Relaxed crystal structures

La3Ga2Al9 (Immm), relaxed in r2SCAN:
{"group": "Immm", "cell": {"a": 4.481, "b": 10.078, "c": 13.006}, "sites": [["La", "2a", 0, 0, 0], ["La", "4i", 0, 0, 0.3176], ["Ga", "4h", 0, 0.2162, 0.5], ["Al", "2d", 0.5, 0, 0.5], ["Al", "8l", 0, 0.2722, 0.1396], ["Al", "8l", 0, 0.3677, 0.3364]]}

Sc3Ga4 (Immm), relaxed in r2SCAN:
{"group": "Immm", "cell": {"a": 3.479, "b": 4.139, "c": 18.136}, "sites": [["Sc", "2a", 0, 0, 0], ["Sc", "4j", 0.5, 0, 0.3056], ["Ga", "4i", 0, 0, 0.4328], ["Ga", "4j", 0.5, 0, 0.1461]]}

Y2Ga7 (C2/m), relaxed in r2SCAN:
{"group": "C2/m", "cell": {"a": 8.259, "b": 8.14, "c": 11.006, "beta": 98.09}, "sites": [["Y", "8j", 0.0939, 0.2491, 0.3363], ["Ga", "8j", 0.3063, 0.2241, 0.1118], ["Ga", "4i", 0.0723, 0, 0.1073], ["Ga", "4i", 0.1415, 0, 0.5477], ["Ga", "4i", 0.3698, 0, 0.4274], ["Ga", "4i", 0.5268, 0, 0.1171], ["Ga", "4i", 0.8222, 0, 0.2289]]}

Y2GaGe6 (C2/m), no spin, relaxed in r2SCAN:
{"group": "C2/m", "cell": {"a": 8.157, "b": 8.729, "c": 10.514, "beta": 101.82}, "sites": [["Y", "8j", 0.0896, 0.2464, 0.3387], ["Ge", "8j", 0.2825, 0.2142, 0.1174], ["Ge", "4i", 0.0707, 0, 0.1165], ["Ge", "4i", 0.1495, 0, 0.5566], ["Ge", "4i", 0.3662, 0, 0.4084], ["Ge", "4i", 0.4926, 0, 0.117], ["Ga", "4i", 0.8039, 0, 0.2042]]}

Sc3Ga4 (Immm), relaxed in PBEsol:
{"group": "Immm", "cell": {"a": 3.394, "b": 4.148, "c": 18.07}, "sites": [["Sc", "2a", 0, 0, 0], ["Sc", "4j", 0.5, 0, 0.3049], ["Ga", "4i", 0, 0, 0.4326], ["Ga", "4j", 0.5, 0, 0.147]]}
